Relaxed structures from a DFT study of Al(CH3)Cl2 adsorbed on Al/Ni-terminated NiAl(110)

They can include metastable forms and reference structures, such as a clean host or a free molecule. Learned potentials proposed many of the starting structures, and made any amorphous part.

A slab (Al33CCl2H3Ni32), relaxed in rev-vdW-DF2 with the first 32 atoms held:
71
Lattice="9.9787 0 0 -3.3262 9.408 0 0 0 25" pbc="T T F"
Ni 0 0 6
Al 2.495 0 6
Ni 4.989 0 6
Al 7.484 0 6
Al -0.832 2.352 6
Ni 1.663 2.352 6
Al 4.158 2.352 6
Ni 6.652 2.352 6
Ni -1.663 4.704 6
Al 0.832 4.704 6
Ni 3.326 4.704 6
Al 5.821 4.704 6
Al -2.495 7.056 6
Ni 0 7.056 6
Al 2.495 7.056 6
Ni 4.989 7.056 6
Al 0.832 1.176 8.037
Ni 3.326 1.176 8.037
Al 5.821 1.176 8.037
Ni 8.316 1.176 8.037
Ni 0 3.528 8.037
Al 2.495 3.528 8.037
Ni 4.989 3.528 8.037
Al 7.484 3.528 8.037
Al -0.832 5.88 8.037
Ni 1.663 5.88 8.037
Al 4.158 5.88 8.037
Ni 6.653 5.88 8.037
Ni -1.663 8.232 8.037
Al 0.832 8.232 8.037
Ni 3.326 8.232 8.037
Al 5.821 8.232 8.037
Ni 4.986 0.003 10.023
Al 9.139 2.341 10.05
Ni 6.645 2.35 10.02
Ni -1.646 4.691 10.037
Al 5.822 4.707 10.042
Ni 0 7.063 10.02
Al 2.498 7.065 10.045
Ni 4.993 7.053 10.015
Al 7.482 7.053 10.041
Al 4.151 9.402 10.045
Ni 0.005 0.017 10.074
Al 2.491 0.002 10.053
Ni 1.652 2.36 10.09
Al 4.154 2.355 10.052
Al 0.839 4.715 10.052
Ni 3.311 4.694 10.074
Ni 3.317 1.185 11.954
Ni 8.28 1.154 11.956
Ni -0.018 3.537 11.979
Ni 5 3.543 11.957
Ni 1.673 5.922 11.956
Ni 6.654 5.879 11.965
Ni -1.674 8.214 11.955
Ni 3.314 8.241 11.975
Al 7.481 3.527 12.145
Al -0.831 5.881 12.145
Al 4.171 5.904 12.145
Al 5.803 8.212 12.144
Al 5.803 1.183 12.164
Al 0.818 8.247 12.163
Al 0.823 1.159 12.296
Al 2.505 3.543 12.3
Al 0.205 3.365 14.331
Cl 0.498 1.101 14.717
Cl 2.428 3.876 14.722
H 8.033 3.749 15.671
C -0.913 4.127 15.74
H -0.953 5.225 15.669
H -0.518 3.861 16.733

A slab (Al33CCl2H3Ni32), relaxed in rev-vdW-DF2 with the first 32 atoms held:
71
Lattice="9.9787 0 0 -3.3262 9.408 0 0 0 25" pbc="T T F"
Ni 0 0 6
Al 2.495 0 6
Ni 4.989 0 6
Al 7.484 0 6
Al -0.832 2.352 6
Ni 1.663 2.352 6
Al 4.158 2.352 6
Ni 6.652 2.352 6
Ni -1.663 4.704 6
Al 0.832 4.704 6
Ni 3.326 4.704 6
Al 5.821 4.704 6
Al -2.495 7.056 6
Ni 0 7.056 6
Al 2.495 7.056 6
Ni 4.989 7.056 6
Al 0.832 1.176 8.037
Ni 3.326 1.176 8.037
Al 5.821 1.176 8.037
Ni 8.316 1.176 8.037
Ni 0 3.528 8.037
Al 2.495 3.528 8.037
Ni 4.989 3.528 8.037
Al 7.484 3.528 8.037
Al -0.832 5.88 8.037
Ni 1.663 5.88 8.037
Al 4.158 5.88 8.037
Ni 6.653 5.88 8.037
Ni -1.663 8.232 8.037
Al 0.832 8.232 8.037
Ni 3.326 8.232 8.037
Al 5.821 8.232 8.037
Al 7.481 0 10.042
Al 4.167 2.365 10.036
Ni 6.653 2.358 10.026
Ni -1.66 4.701 10.023
Al 0.832 4.702 10.042
Ni 3.331 4.707 10.026
Al 7.478 7.048 10.041
Ni 4.986 7.058 10.023
Ni 0.007 0.012 10.063
Ni 1.666 2.329 10.06
Al -0.83 2.352 10.054
Al 5.825 4.71 10.052
Ni 0.009 7.066 10.063
Al 2.494 7.057 10.054
Al -0.838 9.399 10.057
Ni 1.64 9.403 10.06
Ni -1.683 8.203 11.945
Ni 3.333 1.186 11.969
Ni 8.314 1.172 11.961
Ni 0.005 3.526 11.959
Ni 5.004 3.549 11.969
Ni 1.66 5.877 11.961
Ni 6.652 5.88 11.976
Ni 3.323 8.236 11.959
Al 5.827 1.181 12.128
Al 2.498 3.535 12.128
Al 7.492 3.527 12.164
Al -0.839 5.861 12.152
Al 4.154 5.887 12.164
Al 5.805 8.219 12.152
Al 0.831 1.177 12.328
Al 0.833 8.231 12.329
Al 3.236 1.049 14.332
Cl 0.969 0.991 14.767
Cl 0.618 8.303 14.768
H 5.149 2.248 15.548
H 3.675 3.244 15.579
C 4.055 2.214 15.672
H 3.835 1.86 16.692

A slab (Al33CCl2H3Ni32), relaxed in rev-vdW-DF2 with the first 32 atoms held:
71
Lattice="9.9787 0 0 -3.3262 9.408 0 0 0 25" pbc="T T F"
Ni 0 0 6
Al 2.495 0 6
Ni 4.989 0 6
Al 7.484 0 6
Al -0.832 2.352 6
Ni 1.663 2.352 6
Al 4.158 2.352 6
Ni 6.652 2.352 6
Ni -1.663 4.704 6
Al 0.832 4.704 6
Ni 3.326 4.704 6
Al 5.821 4.704 6
Al -2.495 7.056 6
Ni 0 7.056 6
Al 2.495 7.056 6
Ni 4.989 7.056 6
Al 0.832 1.176 8.037
Ni 3.326 1.176 8.037
Al 5.821 1.176 8.037
Ni 8.316 1.176 8.037
Ni 0 3.528 8.037
Al 2.495 3.528 8.037
Ni 4.989 3.528 8.037
Al 7.484 3.528 8.037
Al -0.832 5.88 8.037
Ni 1.663 5.88 8.037
Al 4.158 5.88 8.037
Ni 6.653 5.88 8.037
Ni -1.663 8.232 8.037
Al 0.832 8.232 8.037
Ni 3.326 8.232 8.037
Al 5.821 8.232 8.037
Ni 0.002 0 10.026
Ni 1.667 2.336 10.019
Al 9.141 2.357 10.034
Al 0.816 4.706 10.047
Ni 8.304 4.705 10.024
Al -2.495 7.063 10.046
Ni -0.006 7.057 10.027
Al 2.485 7.062 10.03
Ni 4.996 7.059 10.012
Ni 4.99 0.035 10.073
Al 7.488 0 10.058
Ni 6.634 2.339 10.085
Al 4.166 2.379 10.067
Ni 3.324 4.706 10.067
Al 5.806 4.689 10.09
Al -0.831 9.407 10.063
Ni 3.306 8.209 11.944
Ni 3.331 1.24 12.008
Ni 8.337 1.203 11.956
Ni -0.038 3.524 11.966
Ni 1.652 5.9 11.958
Ni 6.661 5.919 11.96
Ni -1.682 8.23 11.983
Al 2.404 3.542 12.095
Ni 4.937 3.52 12.095
Al 7.481 3.552 12.142
Al 4.15 5.922 12.128
Al 0.802 8.241 12.141
Al 0.831 1.178 12.155
Al -0.838 5.884 12.166
Al 5.804 8.245 12.163
Al 5.856 1.133 12.281
Al 3.813 1.88 14.293
Cl 4.494 4.033 14.591
Cl 5.86 0.913 14.712
H 1.608 1.953 15.593
H 2.309 0.316 15.653
C 2.548 1.39 15.702
H 2.968 1.611 16.696

A slab (Al33CCl2H3Ni32), relaxed in rev-vdW-DF2 with the first 32 atoms held:
71
Lattice="9.9787 0 0 -3.3262 9.408 0 0 0 25" pbc="T T F"
Ni 0 0 6
Al 2.495 0 6
Ni 4.989 0 6
Al 7.484 0 6
Al -0.832 2.352 6
Ni 1.663 2.352 6
Al 4.158 2.352 6
Ni 6.652 2.352 6
Ni -1.663 4.704 6
Al 0.832 4.704 6
Ni 3.326 4.704 6
Al 5.821 4.704 6
Al -2.495 7.056 6
Ni 0 7.056 6
Al 2.495 7.056 6
Ni 4.989 7.056 6
Al 0.832 1.176 8.037
Ni 3.326 1.176 8.037
Al 5.821 1.176 8.037
Ni 8.316 1.176 8.037
Ni 0 3.528 8.037
Al 2.495 3.528 8.037
Ni 4.989 3.528 8.037
Al 7.484 3.528 8.037
Al -0.832 5.88 8.037
Ni 1.663 5.88 8.037
Al 4.158 5.88 8.037
Ni 6.653 5.88 8.037
Ni -1.663 8.232 8.037
Al 0.832 8.232 8.037
Ni 3.326 8.232 8.037
Al 5.821 8.232 8.037
Ni 4.973 0.011 10.037
Ni 6.66 2.354 10.02
Ni -1.659 4.701 10.024
Al 5.828 4.709 10.045
Ni 0.001 7.048 10.02
Al 7.481 7.047 10.045
Al 2.497 7.058 10.042
Ni 4.986 7.058 10.015
Al 4.156 9.405 10.042
Ni 0.015 0.01 10.074
Al -0.828 2.349 10.053
Ni 1.675 2.344 10.09
Al 4.166 2.362 10.052
Al 0.836 4.701 10.052
Ni 3.322 4.686 10.074
Al -0.839 9.397 10.051
Ni 3.342 1.163 11.98
Ni 8.303 1.16 11.956
Ni 0.012 3.521 11.953
Ni 5.027 3.55 11.956
Ni 1.674 5.896 11.956
Ni 6.665 5.871 11.975
Ni -1.672 8.191 11.956
Ni 3.325 8.233 11.965
Al 5.823 1.176 12.144
Al 4.176 5.9 12.145
Al 0.833 8.229 12.144
Al 5.809 8.207 12.144
Al 7.503 3.52 12.163
Al -0.818 5.865 12.164
Al 0.82 1.162 12.297
Al 2.505 3.543 12.299
Al 3.107 1.324 14.333
Cl 0.879 0.836 14.722
Cl 2.843 3.59 14.721
H 0.92 8.848 15.649
C 4.217 0.537 15.735
H 5.253 0.907 15.675
H 3.82 0.792 16.731

A slab (Al33CCl2H3Ni32), relaxed in rev-vdW-DF2 with the first 32 atoms held:
71
Lattice="9.9787 0 0 -3.3262 9.408 0 0 0 25" pbc="T T F"
Ni 0 0 6
Al 2.495 0 6
Ni 4.989 0 6
Al 7.484 0 6
Al -0.832 2.352 6
Ni 1.663 2.352 6
Al 4.158 2.352 6
Ni 6.652 2.352 6
Ni -1.663 4.704 6
Al 0.832 4.704 6
Ni 3.326 4.704 6
Al 5.821 4.704 6
Al -2.495 7.056 6
Ni 0 7.056 6
Al 2.495 7.056 6
Ni 4.989 7.056 6
Al 0.832 1.176 8.037
Ni 3.326 1.176 8.037
Al 5.821 1.176 8.037
Ni 8.316 1.176 8.037
Ni 0 3.528 8.037
Al 2.495 3.528 8.037
Ni 4.989 3.528 8.037
Al 7.484 3.528 8.037
Al -0.832 5.88 8.037
Ni 1.663 5.88 8.037
Al 4.158 5.88 8.037
Ni 6.653 5.88 8.037
Ni -1.663 8.232 8.037
Al 0.832 8.232 8.037
Ni 3.326 8.232 8.037
Al 5.821 8.232 8.037
Al -0.829 2.352 10.041
Ni -1.659 4.703 10.022
Al 5.827 4.713 10.041
Ni -0.005 7.053 10.025
Al 2.494 7.059 10.042
Ni 4.986 7.059 10.022
Al -0.842 9.393 10.035
Ni 6.651 9.402 10.025
Ni 4.985 0.023 10.06
Al 7.482 0 10.055
Ni 6.646 2.341 10.064
Ni 1.685 2.356 10.06
Al 4.164 2.361 10.059
Al 0.832 4.702 10.055
Ni 3.317 4.695 10.064
Al 7.48 7.05 10.052
Ni 5.011 3.56 11.946
Ni 3.316 1.161 11.967
Ni 8.318 1.183 11.961
Ni 0.003 3.522 11.959
Ni 1.668 5.884 11.961
Ni 6.653 5.881 11.977
Ni -1.678 8.211 11.969
Ni 3.32 8.233 11.959
Al 0.825 1.17 12.127
Al 0.828 8.224 12.127
Al 7.5 3.543 12.152
Al -0.827 5.873 12.165
Al 4.166 5.9 12.153
Al 5.812 8.234 12.165
Al 5.82 1.175 12.327
Al 2.494 3.527 12.327
Al 3.414 1.301 14.33
Cl 5.68 1.366 14.764
Cl 2.706 3.454 14.766
H 1.505 0.112 15.558
H -0.355 8.512 15.569
C 2.601 0.137 15.671
H 2.833 0.484 16.69
